Relaxed structures from a DFT study of these cases:
- a 2-atom Mo cluster on hydroxylated monoclinic HfO2(-111), with 2.3 terminal OH and 2.3 bridging OH per nm²
- a single Mo adatom on hydroxylated monoclinic HfO2(-111), with 2.3 terminal OH and 2.3 bridging OH per nm²
- a 3-atom Mo cluster on hydroxylated monoclinic HfO2(-111), with 2.3 terminal OH and 2.3 bridging OH per nm²
- a 4-atom Mo cluster on hydroxylated monoclinic HfO2(-111), with 2.3 terminal OH and 2.3 bridging OH per nm²
- a 5-atom Mo cluster on hydroxylated monoclinic HfO2(-111), with 2.3 terminal OH and 2.3 bridging OH per nm²
- a 6-atom Mo cluster on hydroxylated monoclinic HfO2(-111), with 2.3 terminal OH and 2.3 bridging OH per nm²

They can include metastable forms and reference structures, such as a clean host or a free molecule. Learned potentials proposed many of the starting structures, and made any amorphous part.

A slab (H12Hf36MoO78, net moment 2 μB), relaxed in r2SCAN+rVV10 with the first 45 atoms held:
127
Lattice="11.8704 0 0 -4.9449 11.0328 0 0 0 29.8" pbc="T T F"
H 5.752 0.768 2.002
H 0.146 4.445 2.002
H 6.412 8.123 2.002
O 6.536 0.736 2.554
O 0.931 4.414 2.554
O 7.197 8.091 2.554
H 7.313 2.318 2.788
H 1.708 5.995 2.788
H -3.897 9.673 2.788
O 7.826 3.063 3.194
O 2.221 6.74 3.194
O -3.384 10.418 3.194
O 10.59 0.437 3.717
O 4.985 4.115 3.717
O -0.62 7.792 3.717
O 4.18 0.523 3.891
O -1.425 4.201 3.891
O 4.84 7.878 3.891
O 1.743 1.993 4.308
Hf 9.5 2.306 4.263
O 8.008 5.67 4.308
Hf 3.895 5.984 4.263
O 2.403 9.348 4.308
Hf -1.71 9.662 4.263
Hf 6.26 0.164 4.484
O 8.253 0.694 4.527
Hf 3.756 2.563 4.467
Hf 0.655 3.842 4.484
O 2.648 4.372 4.527
Hf -1.849 6.241 4.467
Hf 6.92 7.519 4.484
O -2.957 8.05 4.527
Hf 4.416 9.918 4.467
Hf 0.508 0.409 4.787
Hf 6.773 4.087 4.787
Hf 1.168 7.764 4.787
O 5.818 2.115 5.187
O 0.212 5.793 5.187
O 6.478 9.47 5.187
O -0.556 2.245 5.378
O 5.71 5.923 5.378
O 0.105 9.6 5.378
O 8.502 3.201 5.728
O 2.897 6.879 5.728
O -2.708 10.556 5.728
O 3.708 2.784 6.432
O -1.912 6.443 6.433
O 4.362 10.122 6.431
O 6.615 0.153 6.782
O 1.009 3.838 6.798
O 7.276 7.498 6.796
O 0.204 0.298 6.945
O 6.471 3.982 6.94
O 0.868 7.651 6.946
Hf 5.492 1.981 7.294
Hf -0.132 5.661 7.315
Hf 6.159 9.33 7.295
Hf 0.394 9.634 7.543
O 4.225 0.416 7.595
Hf -0.266 2.282 7.563
O -1.384 4.079 7.607
Hf 5.998 5.956 7.554
O 4.885 7.768 7.617
O 9.627 1.684 7.695
O 4.011 5.364 7.679
Hf 2.908 7.178 7.746
O -1.576 9.028 7.695
Hf -2.695 10.846 7.743
Hf 8.513 3.503 7.758
Hf 8.362 0.125 7.974
Hf 2.754 3.794 7.979
Hf -2.833 7.454 8.005
O 1.799 1.8 8.319
O 2.43 9.156 8.346
O 8.027 5.475 8.372
O 7.233 1.96 8.501
O 1.624 5.633 8.548
O -3.97 9.304 8.506
O 5.197 10.346 8.839
O 4.545 3.01 8.852
O -1.085 6.608 8.861
O -0.23 2.539 9.591
O 5.964 6.185 9.598
O 0.382 9.932 9.567
O 8.785 3.533 9.94
O 3.22 7.208 9.91
O -2.398 10.894 9.904
O 2.425 3.678 10.096
O -3.198 7.35 10.109
O 3.08 11.026 10.071
Hf 1.489 1.666 10.469
Hf 7.744 5.368 10.537
Hf 2.137 9.07 10.489
O 5.595 1.421 10.729
O 6.243 8.739 10.737
Hf 7.574 1.939 10.799
Hf 4.492 3.228 10.813
Hf 2.007 5.639 10.751
Hf -3.641 9.301 10.793
Hf 5.144 10.559 10.798
O 0.231 0.077 10.944
O -0.017 5.068 10.863
Hf -1.122 7.047 10.88
O 0.914 7.492 10.884
O 6.489 3.792 11.028
Hf 5.008 7.153 11.048
Hf -0.597 10.86 11.032
Hf -1.305 3.385 11.114
O 9.638 1.524 11.421
O -1.57 9.012 11.437
O 3.979 5.269 11.462
O 3.276 1.677 11.57
O 3.916 9.022 11.575
O 9.469 5.334 11.677
O 0.469 2.52 12.086
O 6.664 6.399 12.122
O 1.081 10.087 12.084
H 7.184 7.153 12.512
H 1.595 10.832 12.496
O 7.285 1.356 12.73
O 7.953 8.692 12.723
H 0.916 3.037 12.763
O 1.555 5.306 12.84
Mo -0.575 5.331 12.855
H 8.079 1.315 13.27
H -3.117 8.642 13.252
H 2.222 5.433 13.519

A slab (H12Hf36MoO78, net moment 2 μB), relaxed in PBEsol with the first 45 atoms held:
127
Lattice="11.8704 0 0 -4.9449 11.0328 0 0 0 29.8" pbc="T T F"
H 5.752 0.768 2.002
H 0.146 4.445 2.002
H 6.412 8.123 2.002
O 6.536 0.736 2.554
O 0.931 4.414 2.554
O 7.197 8.091 2.554
H 7.313 2.318 2.788
H 1.708 5.995 2.788
H -3.897 9.673 2.788
O 7.826 3.063 3.194
O 2.221 6.74 3.194
O -3.384 10.418 3.194
O 10.59 0.437 3.717
O 4.985 4.115 3.717
O -0.62 7.792 3.717
O 4.18 0.523 3.891
O -1.425 4.201 3.891
O 4.84 7.878 3.891
O 1.743 1.993 4.308
Hf 9.5 2.306 4.263
O 8.008 5.67 4.308
Hf 3.895 5.984 4.263
O 2.403 9.348 4.308
Hf -1.71 9.662 4.263
Hf 6.26 0.164 4.484
O 8.253 0.694 4.527
Hf 3.756 2.563 4.467
Hf 0.655 3.842 4.484
O 2.648 4.372 4.527
Hf -1.849 6.241 4.467
Hf 6.92 7.519 4.484
O -2.957 8.05 4.527
Hf 4.416 9.918 4.467
Hf 0.508 0.409 4.787
Hf 6.773 4.087 4.787
Hf 1.168 7.764 4.787
O 5.818 2.115 5.187
O 0.212 5.793 5.187
O 6.478 9.47 5.187
O -0.556 2.245 5.378
O 5.71 5.923 5.378
O 0.105 9.6 5.378
O 8.502 3.201 5.728
O 2.897 6.879 5.728
O -2.708 10.556 5.728
O 3.71 2.79 6.432
O -1.911 6.445 6.432
O 4.363 10.124 6.431
O 6.615 0.157 6.782
O 1.009 3.841 6.8
O 7.276 7.5 6.797
O 0.208 0.298 6.943
O 6.474 3.983 6.938
O 0.871 7.652 6.942
Hf 5.489 1.978 7.287
Hf -0.134 5.658 7.308
Hf 6.158 9.326 7.288
Hf 0.397 9.638 7.54
O 4.221 0.416 7.584
Hf -0.262 2.285 7.563
O -1.387 4.078 7.602
Hf 6.003 5.959 7.554
O 4.882 7.767 7.611
O 9.627 1.688 7.699
O 4.013 5.367 7.687
Hf 2.904 7.178 7.748
O -1.575 9.033 7.7
Hf -2.699 10.846 7.744
Hf 8.507 3.504 7.758
Hf 8.364 0.13 7.974
Hf 2.754 3.8 7.985
Hf -2.83 7.457 8.008
O 1.797 1.802 8.321
O 2.424 9.158 8.347
O 8.022 5.477 8.376
O 7.23 1.96 8.503
O 1.624 5.634 8.55
O -3.971 9.302 8.51
O 4.542 3.007 8.848
O 5.197 10.343 8.833
O -1.085 6.608 8.853
O -0.233 2.536 9.588
O 5.964 6.192 9.598
O 0.378 9.947 9.562
O 8.779 3.535 9.939
O 3.215 7.211 9.914
O -2.403 10.895 9.904
O 2.424 3.682 10.097
O -3.195 7.349 10.106
O 3.083 11.03 10.062
Hf 1.486 1.665 10.47
Hf 7.744 5.375 10.546
Hf 2.133 9.08 10.491
O 5.593 1.432 10.735
Hf 2.012 5.648 10.748
O 6.245 8.747 10.746
Hf 7.572 1.945 10.786
Hf 4.488 3.229 10.807
Hf -3.639 9.305 10.784
Hf 5.14 10.558 10.79
O -0.022 5.071 10.851
Hf -1.12 7.055 10.871
O 0.91 7.498 10.888
O 0.23 0.077 10.956
O 6.487 3.794 11.038
Hf -0.593 10.863 11.035
Hf -1.312 3.377 11.11
Hf 5.015 7.153 11.052
O 9.626 1.523 11.424
O -1.574 9.018 11.442
O 3.971 5.274 11.468
O 3.277 1.682 11.562
O 3.918 9.028 11.566
O 9.479 5.328 11.69
O 0.454 2.513 12.086
O 6.674 6.418 12.113
O 1.089 10.113 12.07
H 7.212 7.215 12.482
H 1.618 10.901 12.461
O 7.281 1.284 12.706
H 0.883 3.097 12.739
O 7.957 8.614 12.699
Mo -0.575 5.328 12.81
O 1.528 5.287 12.835
H 8.104 1.214 13.217
H -3.085 8.527 13.2
H 2.195 5.398 13.532

A slab (H12Hf36MoO78, net moment 2 μB), relaxed in rev-vdW-DF2 with the first 45 atoms held:
127
Lattice="11.8704 0 0 -4.9449 11.0328 0 0 0 29.8" pbc="T T F"
H 5.752 0.768 2.002
H 0.146 4.445 2.002
H 6.412 8.123 2.002
O 6.536 0.736 2.554
O 0.931 4.414 2.554
O 7.197 8.091 2.554
H 7.313 2.318 2.788
H 1.708 5.995 2.788
H -3.897 9.673 2.788
O 7.826 3.063 3.194
O 2.221 6.74 3.194
O -3.384 10.418 3.194
O 10.59 0.437 3.717
O 4.985 4.115 3.717
O -0.62 7.792 3.717
O 4.18 0.523 3.891
O -1.425 4.201 3.891
O 4.84 7.878 3.891
O 1.743 1.993 4.308
Hf 9.5 2.306 4.263
O 8.008 5.67 4.308
Hf 3.895 5.984 4.263
O 2.403 9.348 4.308
Hf -1.71 9.662 4.263
Hf 6.26 0.164 4.484
O 8.253 0.694 4.527
Hf 3.756 2.563 4.467
Hf 0.655 3.842 4.484
O 2.648 4.372 4.527
Hf -1.849 6.241 4.467
Hf 6.92 7.519 4.484
O -2.957 8.05 4.527
Hf 4.416 9.918 4.467
Hf 0.508 0.409 4.787
Hf 6.773 4.087 4.787
Hf 1.168 7.764 4.787
O 5.818 2.115 5.187
O 0.212 5.793 5.187
O 6.478 9.47 5.187
O -0.556 2.245 5.378
O 5.71 5.923 5.378
O 0.105 9.6 5.378
O 8.502 3.201 5.728
O 2.897 6.879 5.728
O -2.708 10.556 5.728
O 3.704 2.784 6.447
O -1.917 6.443 6.447
O 4.357 10.121 6.446
O 6.619 0.154 6.798
O 1.012 3.839 6.815
O 7.279 7.497 6.813
O 0.204 0.294 6.962
O 6.47 3.979 6.956
O 0.867 7.647 6.962
Hf 5.491 1.981 7.309
Hf -0.134 5.661 7.331
Hf 6.158 9.329 7.31
O 4.221 0.414 7.615
Hf -0.263 2.282 7.59
O -1.389 4.076 7.628
Hf 6.001 5.955 7.582
O 4.881 7.765 7.641
Hf 0.395 9.634 7.568
O 9.627 1.678 7.712
O 4.01 5.358 7.696
O -1.577 9.023 7.712
Hf 8.506 3.496 7.778
Hf 2.902 7.171 7.765
Hf -2.702 10.838 7.762
Hf 8.361 0.12 8.007
Hf 2.752 3.788 8.014
Hf -2.834 7.447 8.04
O 1.797 1.796 8.353
O 8.024 5.471 8.408
O 2.428 9.152 8.379
O 7.227 1.953 8.539
O -3.975 9.296 8.545
O 1.618 5.626 8.588
O 4.547 3.004 8.891
O -1.083 6.598 8.897
O 5.2 10.339 8.876
O -0.239 2.53 9.632
O 5.955 6.172 9.642
O 0.372 9.926 9.606
O 3.221 7.2 9.949
O -2.396 10.886 9.942
O 8.787 3.525 9.981
O 2.42 3.671 10.145
O 3.079 11.019 10.117
O -3.2 7.339 10.161
Hf 1.487 1.658 10.517
Hf 2.137 9.064 10.536
Hf 7.744 5.359 10.59
O 5.594 1.411 10.778
Hf 2.005 5.635 10.808
O 6.243 8.727 10.786
Hf 5.14 10.547 10.848
Hf 7.574 1.933 10.861
Hf 4.488 3.218 10.865
O -0.027 5.061 10.924
Hf -1.125 7.039 10.932
O 0.909 7.487 10.938
Hf -3.641 9.294 10.854
O 0.228 0.071 11.005
O 6.487 3.785 11.096
Hf 5.006 7.138 11.113
Hf -0.599 10.848 11.094
Hf -1.309 3.37 11.18
O 9.632 1.509 11.494
O 3.97 5.26 11.535
O -1.575 9.005 11.51
O 3.273 1.667 11.638
O 3.912 9.01 11.643
O 9.463 5.314 11.76
O 1.082 10.074 12.149
O 0.47 2.507 12.152
O 6.665 6.39 12.191
H 7.189 7.157 12.587
H 1.601 10.832 12.567
O 7.273 1.34 12.803
H 0.917 3.038 12.832
O 7.94 8.68 12.795
Mo -0.591 5.331 12.914
O 1.533 5.317 12.914
H -3.124 8.629 13.336
H 8.072 1.3 13.353
H 2.196 5.473 13.606

A slab (H12Hf36Mo2O78), relaxed in r2SCAN+rVV10 with the first 45 atoms held:
128
Lattice="11.8704 0 0 -4.9449 11.0328 0 0 0 29.8" pbc="T T F"
H 5.752 0.768 2.002
H 0.146 4.445 2.002
H 6.412 8.123 2.002
O 6.536 0.736 2.554
O 0.931 4.414 2.554
O 7.197 8.091 2.554
H 7.313 2.318 2.788
H 1.708 5.995 2.788
H -3.897 9.673 2.788
O 7.826 3.063 3.194
O 2.221 6.74 3.194
O -3.384 10.418 3.194
O 10.59 0.437 3.717
O 4.985 4.115 3.717
O -0.62 7.792 3.717
O 4.18 0.523 3.891
O -1.425 4.201 3.891
O 4.84 7.878 3.891
O 1.743 1.993 4.308
Hf 9.5 2.306 4.263
O 8.008 5.67 4.308
Hf 3.895 5.984 4.263
O 2.403 9.348 4.308
Hf -1.71 9.662 4.263
Hf 6.26 0.164 4.484
O 8.253 0.694 4.527
Hf 3.756 2.563 4.467
Hf 0.655 3.842 4.484
O 2.648 4.372 4.527
Hf -1.849 6.241 4.467
Hf 6.92 7.519 4.484
O -2.957 8.05 4.527
Hf 4.416 9.918 4.467
Hf 0.508 0.409 4.787
Hf 6.773 4.087 4.787
Hf 1.168 7.764 4.787
O 5.818 2.115 5.187
O 0.212 5.793 5.187
O 6.478 9.47 5.187
O -0.556 2.245 5.378
O 5.71 5.923 5.378
O 0.105 9.6 5.378
O 8.502 3.201 5.728
O 2.897 6.879 5.728
O -2.708 10.556 5.728
O 3.693 2.763 6.439
O -1.903 6.445 6.434
O 4.364 10.126 6.431
O 6.608 0.153 6.8
O 1.012 3.826 6.794
O 7.276 7.508 6.786
O 0.203 0.298 6.936
O 6.472 3.977 6.941
O 0.866 7.651 6.945
Hf 5.471 1.988 7.32
Hf -0.105 5.654 7.296
Hf 6.154 9.333 7.294
Hf -0.272 2.28 7.535
Hf 5.997 5.956 7.543
O 4.222 0.406 7.629
O -1.38 4.093 7.61
O 4.884 7.771 7.602
Hf 0.394 9.633 7.567
O 9.619 1.681 7.667
Hf 8.515 3.502 7.741
O 4.025 5.358 7.681
Hf 2.908 7.169 7.748
O -1.585 9.036 7.68
Hf -2.695 10.848 7.754
Hf 8.361 0.112 7.974
Hf 2.776 3.787 8.012
Hf -2.847 7.476 7.981
O 8.038 5.477 8.344
O 2.445 9.15 8.337
O 1.747 1.792 8.356
O 7.241 1.957 8.514
O 1.636 5.624 8.514
O -3.972 9.313 8.506
O -1.058 6.677 8.846
O 5.205 10.357 8.848
O 4.537 2.985 8.874
O -0.322 2.517 9.579
O 5.995 6.252 9.567
O 0.391 9.848 9.602
O 8.812 3.526 9.904
O 3.2 7.206 9.914
O -2.407 10.894 9.942
O 2.413 3.649 10.108
O -3.184 7.34 10.078
O 3.076 11.013 10.081
Hf 1.413 1.677 10.48
Hf 7.738 5.379 10.488
Hf 2.132 9.016 10.49
O 5.578 1.376 10.733
Hf 7.566 1.942 10.719
O -0.021 5.054 10.744
O 6.259 8.759 10.747
Hf 1.977 5.599 10.806
Hf -1.113 6.886 10.807
Hf -3.615 9.286 10.807
Hf 5.141 10.565 10.809
Hf 4.483 3.256 10.923
O 6.51 3.796 10.896
O 0.218 0.098 11.007
Hf -1.28 3.473 11.047
Hf 5.007 7.163 11.032
O 0.904 7.425 11.005
Hf -0.602 10.814 11.102
O 9.589 1.57 11.435
O 4.054 5.283 11.4
O -1.551 8.897 11.391
O 3.163 1.661 11.609
O -2.352 5.338 11.575
O 3.927 9.022 11.572
O 0.388 2.704 12.103
O 6.68 6.384 12.097
O 1.124 9.987 12.09
H 0.912 3.468 12.48
H 7.198 7.128 12.502
H 1.565 10.644 12.649
O 1.706 4.95 12.72
O 7.969 8.697 12.734
O 7.263 1.619 12.813
H 8.101 1.586 13.288
H 2.501 4.84 13.253
H -3.106 8.671 13.273
Mo 3.785 1.54 13.629
Mo 5.514 2.553 13.712

A slab (H12Hf36Mo2O78), relaxed in r2SCAN+rVV10 with the first 45 atoms held:
128
Lattice="11.8704 0 0 -4.9449 11.0328 0 0 0 29.8" pbc="T T F"
H 5.752 0.768 2.002
H 0.146 4.445 2.002
H 6.412 8.123 2.002
O 6.536 0.736 2.554
O 0.931 4.414 2.554
O 7.197 8.091 2.554
H 7.313 2.318 2.788
H 1.708 5.995 2.788
H -3.897 9.673 2.788
O 7.826 3.063 3.194
O 2.221 6.74 3.194
O -3.384 10.418 3.194
O 10.59 0.437 3.717
O 4.985 4.115 3.717
O -0.62 7.792 3.717
O 4.18 0.523 3.891
O -1.425 4.201 3.891
O 4.84 7.878 3.891
O 1.743 1.993 4.308
Hf 9.5 2.306 4.263
O 8.008 5.67 4.308
Hf 3.895 5.984 4.263
O 2.403 9.348 4.308
Hf -1.71 9.662 4.263
Hf 6.26 0.164 4.484
O 8.253 0.694 4.527
Hf 3.756 2.563 4.467
Hf 0.655 3.842 4.484
O 2.648 4.372 4.527
Hf -1.849 6.241 4.467
Hf 6.92 7.519 4.484
O -2.957 8.05 4.527
Hf 4.416 9.918 4.467
Hf 0.508 0.409 4.787
Hf 6.773 4.087 4.787
Hf 1.168 7.764 4.787
O 5.818 2.115 5.187
O 0.212 5.793 5.187
O 6.478 9.47 5.187
O -0.556 2.245 5.378
O 5.71 5.923 5.378
O 0.105 9.6 5.378
O 8.502 3.201 5.728
O 2.897 6.879 5.728
O -2.708 10.556 5.728
O 3.702 2.768 6.434
O -1.907 6.446 6.433
O 4.358 10.124 6.438
O 6.618 0.147 6.795
O 1.009 3.825 6.784
O 7.272 7.509 6.794
O 0.208 0.299 6.941
O 6.472 3.976 6.941
O 0.863 7.655 6.939
Hf 5.497 1.977 7.298
Hf -0.113 5.652 7.294
Hf 6.139 9.34 7.309
Hf -0.267 2.277 7.548
Hf 5.997 5.956 7.548
Hf 0.393 9.633 7.547
O 4.225 0.416 7.611
O -1.382 4.092 7.611
O 4.881 7.766 7.618
O 9.629 1.68 7.684
O 4.022 5.358 7.677
O -1.59 9.038 7.676
Hf -2.695 10.859 7.745
Hf 8.512 3.494 7.752
Hf 2.903 7.172 7.753
Hf 8.373 0.112 8.007
Hf 2.757 3.798 7.984
Hf -2.848 7.47 7.979
O 1.772 1.798 8.353
O 8.034 5.474 8.351
O 2.422 9.146 8.361
O 7.241 1.95 8.51
O 1.628 5.626 8.497
O -3.972 9.311 8.519
O 4.553 3.006 8.849
O -1.06 6.681 8.845
O 5.209 10.342 8.87
O -0.269 2.558 9.573
O 5.991 6.223 9.582
O 0.365 9.894 9.578
O 8.8 3.543 9.919
O 3.192 7.187 9.916
O -2.401 10.887 9.913
O 2.43 3.665 10.083
O -3.186 7.336 10.088
O 3.073 11.007 10.102
Hf 1.472 1.696 10.51
Hf 7.737 5.355 10.504
Hf 2.117 9.031 10.51
O 5.592 1.396 10.749
O -0.011 5.077 10.737
Hf -3.607 9.298 10.741
Hf 7.591 1.93 10.812
Hf 4.494 3.217 10.813
Hf 1.985 5.604 10.81
Hf -1.112 6.886 10.808
O 6.272 8.749 10.794
Hf 5.122 10.576 10.882
O 0.253 0.106 11.001
Hf -1.259 3.474 11.037
O 6.508 3.774 11.008
Hf 4.997 7.151 11.04
O 0.894 7.45 11.007
Hf -0.595 10.833 11.046
O 9.662 1.591 11.357
O 4.06 5.249 11.409
O -1.577 8.922 11.405
O 3.261 1.669 11.57
O -2.345 5.351 11.576
O 3.899 8.982 11.555
O 0.418 2.717 12.092
O 6.677 6.37 12.113
O 1.068 10.067 12.099
H 0.93 3.457 12.514
H 1.596 10.811 12.502
H 7.185 7.065 12.569
O 7.342 1.295 12.722
O 1.696 5.013 12.731
O -3.869 8.894 12.801
H 8.13 1.193 13.268
H 2.47 4.986 13.3
H -3.034 8.823 13.278
Mo 6.51 10.296 13.726
Mo 6.698 10.925 15.624

A slab (H12Hf36Mo2O78), relaxed in r2SCAN+rVV10 with the first 45 atoms held:
128
Lattice="11.8704 0 0 -4.9449 11.0328 0 0 0 29.8" pbc="T T F"
H 5.752 0.768 2.002
H 0.146 4.445 2.002
H 6.412 8.123 2.002
O 6.536 0.736 2.554
O 0.931 4.414 2.554
O 7.197 8.091 2.554
H 7.313 2.318 2.788
H 1.708 5.995 2.788
H -3.897 9.673 2.788
O 7.826 3.063 3.194
O 2.221 6.74 3.194
O -3.384 10.418 3.194
O 10.59 0.437 3.717
O 4.985 4.115 3.717
O -0.62 7.792 3.717
O 4.18 0.523 3.891
O -1.425 4.201 3.891
O 4.84 7.878 3.891
O 1.743 1.993 4.308
Hf 9.5 2.306 4.263
O 8.008 5.67 4.308
Hf 3.895 5.984 4.263
O 2.403 9.348 4.308
Hf -1.71 9.662 4.263
Hf 6.26 0.164 4.484
O 8.253 0.694 4.527
Hf 3.756 2.563 4.467
Hf 0.655 3.842 4.484
O 2.648 4.372 4.527
Hf -1.849 6.241 4.467
Hf 6.92 7.519 4.484
O -2.957 8.05 4.527
Hf 4.416 9.918 4.467
Hf 0.508 0.409 4.787
Hf 6.773 4.087 4.787
Hf 1.168 7.764 4.787
O 5.818 2.115 5.187
O 0.212 5.793 5.187
O 6.478 9.47 5.187
O -0.556 2.245 5.378
O 5.71 5.923 5.378
O 0.105 9.6 5.378
O 8.502 3.201 5.728
O 2.897 6.879 5.728
O -2.708 10.556 5.728
O 3.702 2.768 6.434
O -1.907 6.444 6.433
O 4.359 10.126 6.439
O 6.617 0.147 6.795
O 1.008 3.823 6.784
O 7.271 7.51 6.792
O 0.208 0.299 6.941
O 6.47 3.975 6.94
O 0.863 7.655 6.938
Hf 5.497 1.977 7.298
Hf -0.113 5.652 7.295
Hf 6.138 9.341 7.31
Hf -0.268 2.276 7.548
Hf 5.996 5.956 7.547
Hf 0.393 9.634 7.548
O 4.225 0.415 7.612
O -1.38 4.09 7.617
O 4.882 7.768 7.62
O 9.628 1.681 7.682
O 4.021 5.359 7.677
O -1.59 9.039 7.678
Hf -2.694 10.859 7.745
Hf 8.512 3.493 7.752
Hf 2.903 7.172 7.753
Hf 8.373 0.113 8.007
Hf 2.757 3.796 7.983
Hf -2.849 7.468 7.976
O 8.033 5.474 8.348
O 1.774 1.798 8.355
O 2.421 9.146 8.361
O 7.241 1.949 8.51
O 1.629 5.626 8.497
O -3.972 9.311 8.518
O 4.551 3.005 8.849
O -1.06 6.682 8.842
O 5.212 10.35 8.873
O -0.273 2.538 9.577
O 5.989 6.218 9.58
O 0.364 9.894 9.58
O 8.796 3.543 9.917
O 3.189 7.189 9.916
O -2.412 10.887 9.919
O 2.425 3.663 10.083
O -3.187 7.33 10.082
O 3.07 11.004 10.102
Hf 1.472 1.696 10.517
Hf 7.734 5.355 10.505
Hf 2.113 9.031 10.511
O 5.59 1.393 10.746
O -0.013 5.073 10.726
Hf -3.607 9.287 10.738
Hf 7.588 1.929 10.812
Hf 4.493 3.218 10.813
Hf 1.983 5.604 10.807
Hf -1.113 6.883 10.805
O 6.265 8.748 10.777
Hf 5.113 10.569 10.885
Hf -1.263 3.473 11.033
O 6.505 3.773 11.009
Hf 4.998 7.15 11.038
O 0.891 7.447 11.005
Hf -0.6 10.832 11.049
O 0.254 0.097 11.053
O 9.657 1.591 11.355
O 4.057 5.249 11.406
O -1.575 8.918 11.397
O 3.263 1.673 11.568
O -2.346 5.347 11.574
O 3.895 8.984 11.559
O 0.419 2.733 12.086
O 6.676 6.374 12.108
O 1.064 10.066 12.101
H 0.93 3.474 12.509
H 1.589 10.809 12.506
H 7.182 7.086 12.55
O 7.334 1.3 12.722
O 1.69 5.018 12.73
O -3.874 8.816 12.782
H 8.118 1.221 13.277
H 2.458 4.992 13.305
H -3.037 8.742 13.254
Mo 6.767 10.539 13.604
Mo 0.508 0.532 15.187

A slab (H12Hf36Mo2O78), relaxed in r2SCAN+rVV10 with the first 45 atoms held:
128
Lattice="11.8704 0 0 -4.9449 11.0328 0 0 0 29.8" pbc="T T F"
H 5.752 0.768 2.002
H 0.146 4.445 2.002
H 6.412 8.123 2.002
O 6.536 0.736 2.554
O 0.931 4.414 2.554
O 7.197 8.091 2.554
H 7.313 2.318 2.788
H 1.708 5.995 2.788
H -3.897 9.673 2.788
O 7.826 3.063 3.194
O 2.221 6.74 3.194
O -3.384 10.418 3.194
O 10.59 0.437 3.717
O 4.985 4.115 3.717
O -0.62 7.792 3.717
O 4.18 0.523 3.891
O -1.425 4.201 3.891
O 4.84 7.878 3.891
O 1.743 1.993 4.308
Hf 9.5 2.306 4.263
O 8.008 5.67 4.308
Hf 3.895 5.984 4.263
O 2.403 9.348 4.308
Hf -1.71 9.662 4.263
Hf 6.26 0.164 4.484
O 8.253 0.694 4.527
Hf 3.756 2.563 4.467
Hf 0.655 3.842 4.484
O 2.648 4.372 4.527
Hf -1.849 6.241 4.467
Hf 6.92 7.519 4.484
O -2.957 8.05 4.527
Hf 4.416 9.918 4.467
Hf 0.508 0.409 4.787
Hf 6.773 4.087 4.787
Hf 1.168 7.764 4.787
O 5.818 2.115 5.187
O 0.212 5.793 5.187
O 6.478 9.47 5.187
O -0.556 2.245 5.378
O 5.71 5.923 5.378
O 0.105 9.6 5.378
O 8.502 3.201 5.728
O 2.897 6.879 5.728
O -2.708 10.556 5.728
O 3.699 2.768 6.433
O -1.907 6.448 6.439
O 4.363 10.123 6.434
O 6.614 0.146 6.784
O 1.006 3.832 6.792
O 7.278 7.502 6.795
O 0.205 0.298 6.94
O 6.468 3.977 6.938
O 0.868 7.654 6.941
Hf 5.493 1.974 7.295
Hf -0.127 5.663 7.31
Hf 6.157 9.332 7.298
Hf -0.269 2.279 7.547
Hf 5.999 5.956 7.547
Hf 0.393 9.631 7.548
O 4.224 0.413 7.612
O -1.384 4.089 7.617
O 4.885 7.77 7.61
O 9.627 1.681 7.679
O 4.016 5.361 7.679
Hf 2.911 7.181 7.745
O -1.582 9.036 7.685
Hf 8.508 3.493 7.753
Hf -2.699 10.848 7.752
Hf 8.362 0.119 7.984
Hf 2.756 3.791 7.977
Hf -2.837 7.468 8.007
O 1.769 1.797 8.35
O 8.027 5.468 8.361
O 2.434 9.153 8.355
O 7.233 1.948 8.498
O 1.633 5.633 8.518
O -3.969 9.304 8.51
O 4.544 3.003 8.844
O 5.211 10.36 8.849
O -1.055 6.668 8.872
O -0.275 2.541 9.581
O 5.969 6.215 9.579
O 0.389 9.902 9.575
O 8.795 3.51 9.916
O 3.197 7.208 9.916
O -2.413 10.899 9.918
O 2.418 3.655 10.085
O -3.195 7.327 10.101
O 3.087 11.018 10.084
Hf 1.47 1.676 10.505
Hf 7.72 5.352 10.51
Hf 2.131 9.05 10.515
O 5.592 1.396 10.732
Hf 1.997 5.614 10.741
O 6.251 8.748 10.749
Hf 7.588 1.925 10.809
Hf 4.492 3.205 10.807
O 0.003 5.07 10.785
Hf -3.622 9.284 10.812
Hf 5.153 10.571 10.813
Hf -1.15 6.894 10.884
O 0.24 0.095 11.007
Hf -1.268 3.472 11.038
O 6.497 3.77 11.005
Hf 5.007 7.154 11.047
O 0.913 7.456 11.031
Hf -0.602 10.828 11.035
O 9.664 1.571 11.409
O 4.029 5.241 11.403
O -1.551 8.946 11.356
O 3.259 1.67 11.576
O -2.369 5.304 11.557
O 3.921 9.024 11.57
O 0.411 2.695 12.111
O 6.67 6.388 12.1
O 1.078 10.079 12.089
H 7.197 7.132 12.504
H 1.589 10.819 12.514
H 0.917 3.399 12.56
O 7.296 1.339 12.732
O -3.873 8.652 12.722
O 1.734 5.182 12.795
H 8.067 1.312 13.305
H 2.571 5.108 13.266
H -3.087 8.562 13.272
Mo 0.38 6.772 13.658
Mo 0.816 7.668 15.398
